Relaxed surfaces of Pt6AsTe2Sb (R3m)

Miller indices refer to the conventional cell with roughly a = 3.9 Å, c = 47.6 Å. A slab's termination, or an adsorbate's site, needn't be the most stable one. Unless it was free, the lattice is the bulk crystal's, which may come from another functional.

A (0001) slab (1 As, 6 Pt, 1 Sb and 2 Te atoms), relaxed in r2SCAN with the first 4 atoms held:
10
Lattice="3.8597 0 0 -1.9299 3.3426 0 0 0 27.093" pbc="T T F"
Sb 0 0 11.489
Pt 1.93 1.114 12.905
Pt 0 2.228 14.477
As 0 0 15.707
Te 0 0 7.136
Pt 0 2.228 8.434
Pt 1.93 1.114 9.987
Pt 0 2.228 17.15
Pt 1.93 1.114 18.66
Te 0 0 19.949
